Relaxed surfaces of Na2Ir3O9 (Cmcm)

Miller indices refer to the conventional cell with roughly a = 9.2 Å, b = 10.4 Å, c = 7.1 Å. A slab's termination, or an adsorbate's site, needn't be the most stable one. Unless it was free, the lattice is the bulk crystal's, which may come from another functional.

A (010) slab with O added as an adsorbate (24 Ir, 16 Na and 73 O atoms), relaxed in RPBE with the first 60 atoms held:
113
Lattice="7.2485 0 0 0 18.5025 0 0 0 25.818" pbc="T T F"
Na 1.812 1.735 6.546
Na 1.812 7.53 6.545
Na 1.812 10.986 6.546
Na 1.812 16.781 6.545
O 3.943 1.555 7.682
O 6.93 1.555 7.682
O 4.07 4.632 7.736
O 6.803 4.632 7.736
O 3.942 7.709 7.681
O 6.93 7.709 7.681
O 3.943 10.806 7.682
O 6.93 10.806 7.682
O 4.07 13.883 7.736
O 6.803 13.883 7.736
O 3.942 16.961 7.681
O 6.93 16.961 7.681
O 1.812 0.006 8.09
O 1.812 9.258 8.09
O 1.812 3.166 8.201
O 1.812 6.097 8.199
O 1.812 12.418 8.201
O 1.812 15.348 8.199
Ir 3.637 0.007 8.89
Ir 7.235 0.007 8.89
Ir 3.648 3.105 8.882
Ir 7.225 3.105 8.882
Ir 3.647 6.159 8.881
Ir 7.226 6.159 8.881
Ir 3.637 9.258 8.89
Ir 7.235 9.258 8.89
Ir 3.648 12.357 8.882
Ir 7.225 12.357 8.882
Ir 3.647 15.41 8.881
Ir 7.226 15.41 8.881
O 5.436 0.007 9.587
O 5.436 3.019 9.602
O 5.436 6.248 9.6
O 5.436 9.258 9.587
O 5.436 12.271 9.602
O 5.436 15.499 9.6
O 0.409 1.557 10.053
O 3.215 1.557 10.053
O 0.399 4.633 10.069
O 3.226 4.633 10.069
O 0.41 7.707 10.052
O 3.214 7.707 10.052
O 0.409 10.809 10.053
O 3.215 10.809 10.053
O 0.399 13.884 10.069
O 3.226 13.884 10.069
O 0.41 16.958 10.052
O 3.214 16.958 10.052
Na 5.436 1.793 11.66
Na 1.812 2.84 11.658
Na 1.812 6.428 11.655
Na 5.436 7.457 11.663
Na 5.436 11.045 11.66
Na 1.812 12.091 11.658
Na 1.812 15.679 11.655
Na 5.436 16.708 11.663
O 4.013 9.127 13.244
O 4.031 12.294 13.17
O 6.868 12.27 13.206
O 4.058 15.373 13.185
O 6.846 15.376 13.209
O 4.036 18.423 13.175
O 6.859 18.452 13.211
O 4.02 3.044 13.266
O 6.801 3.036 13.292
O 6.805 6.129 13.348
O 6.839 9.151 13.265
O 3.954 6.115 13.58
O 1.814 10.776 13.64
O 1.81 1.561 13.687
O 1.824 13.845 13.655
O 1.819 16.835 13.668
O 1.766 4.509 13.852
O 1.816 7.575 13.883
Ir 3.628 13.836 14.346
Ir 3.606 1.412 14.39
Ir 0.023 1.469 14.418
Ir 0.033 10.723 14.404
Ir 3.598 10.763 14.369
Ir 0.027 13.825 14.364
Ir 0.026 16.921 14.388
Ir 3.609 16.895 14.37
Ir 7.19 4.565 14.499
Ir 0.016 7.675 14.497
Ir 3.534 4.448 14.591
Ir 3.615 7.771 14.631
O 5.436 10.705 15.024
O 5.431 1.367 15.085
O 5.442 16.97 15.063
O 5.449 13.811 15.162
O 5.384 4.542 15.348
O 5.439 7.779 15.273
O 3.293 12.303 15.542
O 0.45 18.436 15.545
O 3.173 18.399 15.522
O 0.431 9.242 15.608
O 3.158 9.364 15.619
O 0.35 12.286 15.571
O 0.332 15.366 15.577
O 3.321 15.357 15.577
O 3.289 2.839 15.681
O 0.282 2.986 15.666
O 0.248 6.113 15.708
O 3.045 5.394 16.232
O 3.184 6.798 16.288
Na 5.44 12.089 16.714
Na 5.451 15.538 16.713
Na 5.426 2.737 16.812
Na 5.523 6.294 16.922

A (010) slab with O added as an adsorbate (24 Ir, 16 Na and 73 O atoms), relaxed in RPBE with the first 60 atoms held:
113
Lattice="7.2485 0 0 0 18.5025 0 0 0 25.818" pbc="T T F"
Na 1.812 1.735 6.546
Na 1.812 7.53 6.545
Na 1.812 10.986 6.546
Na 1.812 16.781 6.545
O 3.943 1.555 7.682
O 6.93 1.555 7.682
O 4.07 4.632 7.736
O 6.803 4.632 7.736
O 3.942 7.709 7.681
O 6.93 7.709 7.681
O 3.943 10.806 7.682
O 6.93 10.806 7.682
O 4.07 13.883 7.736
O 6.803 13.883 7.736
O 3.942 16.961 7.681
O 6.93 16.961 7.681
O 1.812 0.006 8.09
O 1.812 9.258 8.09
O 1.812 3.166 8.201
O 1.812 6.097 8.199
O 1.812 12.418 8.201
O 1.812 15.348 8.199
Ir 3.637 0.007 8.89
Ir 7.235 0.007 8.89
Ir 3.648 3.105 8.882
Ir 7.225 3.105 8.882
Ir 3.647 6.159 8.881
Ir 7.226 6.159 8.881
Ir 3.637 9.258 8.89
Ir 7.235 9.258 8.89
Ir 3.648 12.357 8.882
Ir 7.225 12.357 8.882
Ir 3.647 15.41 8.881
Ir 7.226 15.41 8.881
O 5.436 0.007 9.587
O 5.436 3.019 9.602
O 5.436 6.248 9.6
O 5.436 9.258 9.587
O 5.436 12.271 9.602
O 5.436 15.499 9.6
O 0.409 1.557 10.053
O 3.215 1.557 10.053
O 0.399 4.633 10.069
O 3.226 4.633 10.069
O 0.41 7.707 10.052
O 3.214 7.707 10.052
O 0.409 10.809 10.053
O 3.215 10.809 10.053
O 0.399 13.884 10.069
O 3.226 13.884 10.069
O 0.41 16.958 10.052
O 3.214 16.958 10.052
Na 5.436 1.793 11.66
Na 1.812 2.84 11.658
Na 1.812 6.428 11.655
Na 5.436 7.457 11.663
Na 5.436 11.045 11.66
Na 1.812 12.091 11.658
Na 1.812 15.679 11.655
Na 5.436 16.708 11.663
O 4.028 0.035 13.244
O 6.845 0.035 13.244
O 4.024 3.081 13.182
O 6.849 3.081 13.182
O 3.967 6.232 13.168
O 6.906 6.232 13.168
O 4.072 9.336 13.326
O 6.801 9.336 13.326
O 4.013 15.445 13.265
O 6.86 15.445 13.265
O 4.06 12.331 13.388
O 6.813 12.331 13.388
O 1.812 4.584 13.584
O 1.812 1.625 13.722
O 1.812 7.785 13.663
O 1.812 10.882 13.723
O 1.812 16.934 13.695
O 1.812 13.892 13.772
Ir 0.016 4.66 14.335
Ir 3.609 4.66 14.335
Ir 0.014 1.573 14.402
Ir 3.61 1.573 14.402
Ir 0.033 7.749 14.406
Ir 3.591 7.749 14.406
Ir 0.03 17.008 14.432
Ir 3.594 17.008 14.432
Ir 0.016 13.919 14.477
Ir 3.608 13.919 14.477
Ir 0.08 10.803 14.55
Ir 3.544 10.803 14.55
O 5.436 4.69 15.009
O 5.436 1.568 15.129
O 5.436 7.652 15.058
O 5.436 17.065 15.067
O 5.436 14.007 15.261
O 5.436 10.685 15.388
O 0.423 6.174 15.494
O 3.202 6.174 15.494
O 0.426 0.045 15.557
O 3.198 0.045 15.557
O 0.325 3.146 15.573
O 3.299 3.146 15.573
O 0.43 9.211 15.661
O 3.194 9.211 15.661
O 0.333 12.387 15.703
O 3.291 12.387 15.703
O 0.339 15.488 15.662
O 3.285 15.488 15.662
Na 5.436 3.167 16.715
O 5.436 10.466 16.796
Na 5.436 15.79 16.801
Na 5.436 12.594 16.974
Na 5.436 8.298 17.14

A (010) slab (24 Ir, 16 Na and 72 O atoms), relaxed in RPBE with the first 60 atoms held:
112
Lattice="7.2485 0 0 0 18.5025 0 0 0 25.818" pbc="T T F"
Na 1.812 1.735 6.546
Na 1.812 7.53 6.545
Na 1.812 10.986 6.546
Na 1.812 16.781 6.545
O 3.943 1.555 7.682
O 6.93 1.555 7.682
O 4.07 4.632 7.736
O 6.803 4.632 7.736
O 3.942 7.709 7.681
O 6.93 7.709 7.681
O 3.943 10.806 7.682
O 6.93 10.806 7.682
O 4.07 13.883 7.736
O 6.803 13.883 7.736
O 3.942 16.961 7.681
O 6.93 16.961 7.681
O 1.812 0.006 8.09
O 1.812 9.258 8.09
O 1.812 3.166 8.201
O 1.812 6.097 8.199
O 1.812 12.418 8.201
O 1.812 15.348 8.199
Ir 3.637 0.007 8.89
Ir 7.235 0.007 8.89
Ir 3.648 3.105 8.882
Ir 7.225 3.105 8.882
Ir 3.647 6.159 8.881
Ir 7.226 6.159 8.881
Ir 3.637 9.258 8.89
Ir 7.235 9.258 8.89
Ir 3.648 12.357 8.882
Ir 7.225 12.357 8.882
Ir 3.647 15.41 8.881
Ir 7.226 15.41 8.881
O 5.436 0.007 9.587
O 5.436 3.019 9.602
O 5.436 6.248 9.6
O 5.436 9.258 9.587
O 5.436 12.271 9.602
O 5.436 15.499 9.6
O 0.409 1.557 10.053
O 3.215 1.557 10.053
O 0.399 4.633 10.069
O 3.226 4.633 10.069
O 0.41 7.707 10.052
O 3.214 7.707 10.052
O 0.409 10.809 10.053
O 3.215 10.809 10.053
O 0.399 13.884 10.069
O 3.226 13.884 10.069
O 0.41 16.958 10.052
O 3.214 16.958 10.052
Na 5.436 1.793 11.66
Na 1.812 2.84 11.658
Na 1.812 6.428 11.655
Na 5.436 7.457 11.663
Na 5.436 11.045 11.66
Na 1.812 12.091 11.658
Na 1.812 15.679 11.655
Na 5.436 16.708 11.663
O 4.04 0.039 13.238
O 6.855 0.039 13.247
O 6.859 9.296 13.249
O 4.037 3.11 13.27
O 6.847 3.11 13.264
O 4.043 6.216 13.25
O 6.849 6.214 13.258
O 4.023 9.296 13.257
O 4.046 12.368 13.264
O 6.844 12.366 13.268
O 4.031 15.465 13.274
O 6.85 15.465 13.266
O 1.822 1.643 13.716
O 1.82 4.663 13.718
O 1.821 7.678 13.707
O 1.82 10.914 13.72
O 1.82 13.906 13.734
O 1.822 16.936 13.709
Ir 0.033 1.564 14.433
Ir 3.615 1.56 14.434
Ir 0.02 4.664 14.421
Ir 3.619 4.67 14.42
Ir 0.033 7.763 14.429
Ir 3.608 7.76 14.43
Ir 0.03 10.819 14.439
Ir 3.609 10.825 14.441
Ir 0.021 13.915 14.43
Ir 3.621 13.912 14.432
Ir 0.036 17.017 14.433
Ir 3.613 17.023 14.435
O 5.446 1.503 15.12
O 5.445 7.82 15.108
O 5.445 10.762 15.121
O 5.446 17.078 15.113
O 5.445 4.673 15.222
O 5.445 13.917 15.233
O 0.455 0.039 15.582
O 3.18 0.04 15.589
O 0.33 3.119 15.628
O 3.311 3.119 15.619
O 0.332 6.214 15.626
O 3.304 6.214 15.634
O 0.458 9.289 15.575
O 3.188 9.29 15.569
O 0.326 12.369 15.641
O 0.332 15.467 15.632
O 3.31 15.469 15.624
O 3.309 12.371 15.652
Na 5.44 2.945 16.763
Na 5.437 6.4 16.764
Na 5.444 12.191 16.777
Na 5.444 15.65 16.769

A (010) slab with O2H added as an adsorbate (1 H, 24 Ir, 16 Na and 74 O atoms), relaxed in RPBE with the first 60 atoms held:
115
Lattice="7.2485 0 0 0 18.5025 0 0 0 25.818" pbc="T T F"
Na 1.812 1.735 6.546
Na 1.812 7.53 6.545
Na 1.812 10.986 6.546
Na 1.812 16.781 6.545
O 3.943 1.555 7.682
O 6.93 1.555 7.682
O 4.07 4.632 7.736
O 6.803 4.632 7.736
O 3.942 7.709 7.681
O 6.93 7.709 7.681
O 3.943 10.806 7.682
O 6.93 10.806 7.682
O 4.07 13.883 7.736
O 6.803 13.883 7.736
O 3.942 16.961 7.681
O 6.93 16.961 7.681
O 1.812 0.006 8.09
O 1.812 9.258 8.09
O 1.812 3.166 8.201
O 1.812 6.097 8.199
O 1.812 12.418 8.201
O 1.812 15.348 8.199
Ir 3.637 0.007 8.89
Ir 7.235 0.007 8.89
Ir 3.648 3.105 8.882
Ir 7.225 3.105 8.882
Ir 3.647 6.159 8.881
Ir 7.226 6.159 8.881
Ir 3.637 9.258 8.89
Ir 7.235 9.258 8.89
Ir 3.648 12.357 8.882
Ir 7.225 12.357 8.882
Ir 3.647 15.41 8.881
Ir 7.226 15.41 8.881
O 5.436 0.007 9.587
O 5.436 3.019 9.602
O 5.436 6.248 9.6
O 5.436 9.258 9.587
O 5.436 12.271 9.602
O 5.436 15.499 9.6
O 0.409 1.557 10.053
O 3.215 1.557 10.053
O 0.399 4.633 10.069
O 3.226 4.633 10.069
O 0.41 7.707 10.052
O 3.214 7.707 10.052
O 0.409 10.809 10.053
O 3.215 10.809 10.053
O 0.399 13.884 10.069
O 3.226 13.884 10.069
O 0.41 16.958 10.052
O 3.214 16.958 10.052
Na 5.436 1.793 11.66
Na 1.812 2.84 11.658
Na 1.812 6.428 11.655
Na 5.436 7.457 11.663
Na 5.436 11.045 11.66
Na 1.812 12.091 11.658
Na 1.812 15.679 11.655
Na 5.436 16.708 11.663
O 4.067 9.258 13.249
O 6.818 9.252 13.236
O 4.012 12.31 13.232
O 6.869 12.308 13.224
O 4.019 15.451 13.211
O 6.852 15.453 13.215
O 4.036 0.003 13.278
O 4.035 3.08 13.273
O 6.841 3.079 13.269
O 4.024 6.177 13.284
O 6.86 6.176 13.287
O 6.839 18.499 13.292
O 1.809 13.904 13.611
O 1.814 1.615 13.714
O 1.816 7.677 13.698
O 1.826 10.798 13.709
O 1.801 16.915 13.738
O 1.814 4.614 13.762
Ir 0.011 4.62 14.443
Ir 3.616 4.626 14.443
Ir 0.025 7.74 14.444
Ir 3.601 7.742 14.443
Ir 0.027 10.773 14.407
Ir 3.627 10.781 14.427
Ir 0.008 13.885 14.379
Ir 3.601 13.885 14.377
Ir 3.595 16.965 14.423
Ir 7.247 16.959 14.448
Ir 0.03 1.535 14.458
Ir 3.604 1.537 14.458
O 5.439 1.497 15.116
O 5.44 7.78 15.105
O 5.433 13.889 15.079
O 5.449 10.793 15.161
O 5.428 16.956 15.161
O 5.439 4.623 15.253
O 0.381 12.347 15.534
O 0.331 6.184 15.623
O 3.301 6.188 15.628
O 0.445 9.264 15.593
O 3.194 9.266 15.596
O 3.269 12.354 15.554
O 0.363 15.384 15.616
O 3.25 15.401 15.594
O 0.431 18.496 15.577
O 3.195 18.499 15.576
O 0.332 3.077 15.666
O 3.298 3.082 15.662
Na 5.44 2.88 16.826
Na 5.439 6.385 16.804
Na 5.625 12.263 16.959
Na 5.236 15.574 16.954
H 0.564 14.611 17.519
O 6.196 14.054 18.382
O 0.361 14.17 18.383

A (010) slab with O2H added as an adsorbate (1 H, 24 Ir, 16 Na and 74 O atoms), relaxed in RPBE with the first 60 atoms held:
115
Lattice="7.2485 0 0 0 18.5025 0 0 0 25.818" pbc="T T F"
Na 1.812 1.735 6.546
Na 1.812 7.53 6.545
Na 1.812 10.986 6.546
Na 1.812 16.781 6.545
O 3.943 1.555 7.682
O 6.93 1.555 7.682
O 4.07 4.632 7.736
O 6.803 4.632 7.736
O 3.942 7.709 7.681
O 6.93 7.709 7.681
O 3.943 10.806 7.682
O 6.93 10.806 7.682
O 4.07 13.883 7.736
O 6.803 13.883 7.736
O 3.942 16.961 7.681
O 6.93 16.961 7.681
O 1.812 0.006 8.09
O 1.812 9.258 8.09
O 1.812 3.166 8.201
O 1.812 6.097 8.199
O 1.812 12.418 8.201
O 1.812 15.348 8.199
Ir 3.637 0.007 8.89
Ir 7.235 0.007 8.89
Ir 3.648 3.105 8.882
Ir 7.225 3.105 8.882
Ir 3.647 6.159 8.881
Ir 7.226 6.159 8.881
Ir 3.637 9.258 8.89
Ir 7.235 9.258 8.89
Ir 3.648 12.357 8.882
Ir 7.225 12.357 8.882
Ir 3.647 15.41 8.881
Ir 7.226 15.41 8.881
O 5.436 0.007 9.587
O 5.436 3.019 9.602
O 5.436 6.248 9.6
O 5.436 9.258 9.587
O 5.436 12.271 9.602
O 5.436 15.499 9.6
O 0.409 1.557 10.053
O 3.215 1.557 10.053
O 0.399 4.633 10.069
O 3.226 4.633 10.069
O 0.41 7.707 10.052
O 3.214 7.707 10.052
O 0.409 10.809 10.053
O 3.215 10.809 10.053
O 0.399 13.884 10.069
O 3.226 13.884 10.069
O 0.41 16.958 10.052
O 3.214 16.958 10.052
Na 5.436 1.793 11.66
Na 1.812 2.84 11.658
Na 1.812 6.428 11.655
Na 5.436 7.457 11.663
Na 5.436 11.045 11.66
Na 1.812 12.091 11.658
Na 1.812 15.679 11.655
Na 5.436 16.708 11.663
O 3.989 3.047 13.205
O 6.868 3.048 13.196
O 3.995 6.224 13.191
O 6.879 6.22 13.18
O 4.057 0.005 13.253
O 6.808 0.01 13.27
O 4.057 9.258 13.3
O 6.812 9.265 13.269
O 4.024 12.334 13.282
O 6.837 12.334 13.3
O 4.007 15.429 13.293
O 6.839 15.427 13.287
O 1.806 4.628 13.569
O 1.812 1.552 13.739
O 1.852 7.72 13.722
O 1.798 10.851 13.721
O 1.801 16.929 13.703
O 1.81 13.873 13.783
Ir 0.015 1.543 14.417
Ir 3.624 1.531 14.421
Ir 0.005 4.635 14.351
Ir 3.594 4.64 14.352
Ir 0.075 7.73 14.378
Ir 3.681 7.713 14.458
Ir 3.574 10.786 14.463
Ir 7.247 10.785 14.477
Ir 0.014 13.886 14.454
Ir 3.62 13.876 14.457
Ir 0.016 16.989 14.458
Ir 3.589 16.992 14.453
O 5.43 4.651 14.964
O 5.421 10.751 15.129
O 5.426 17.026 15.105
O 5.432 1.582 15.174
O 5.466 7.665 15.186
O 5.432 13.889 15.269
O 3.251 3.118 15.537
O 0.404 6.155 15.532
O 0.413 0.023 15.591
O 3.185 0.019 15.599
O 0.351 3.126 15.553
O 3.209 6.132 15.564
O 0.407 9.238 15.601
O 3.201 9.239 15.588
O 3.286 15.441 15.638
O 0.316 12.336 15.666
O 3.286 12.329 15.674
O 0.321 15.443 15.655
Na 5.417 12.151 16.826
Na 5.427 15.652 16.82
Na 5.333 3.203 16.906
Na 6.21 6.799 17.259
H 3.622 5.865 17.404
O 5.129 5.043 18.325
O 4.108 6.049 18.253
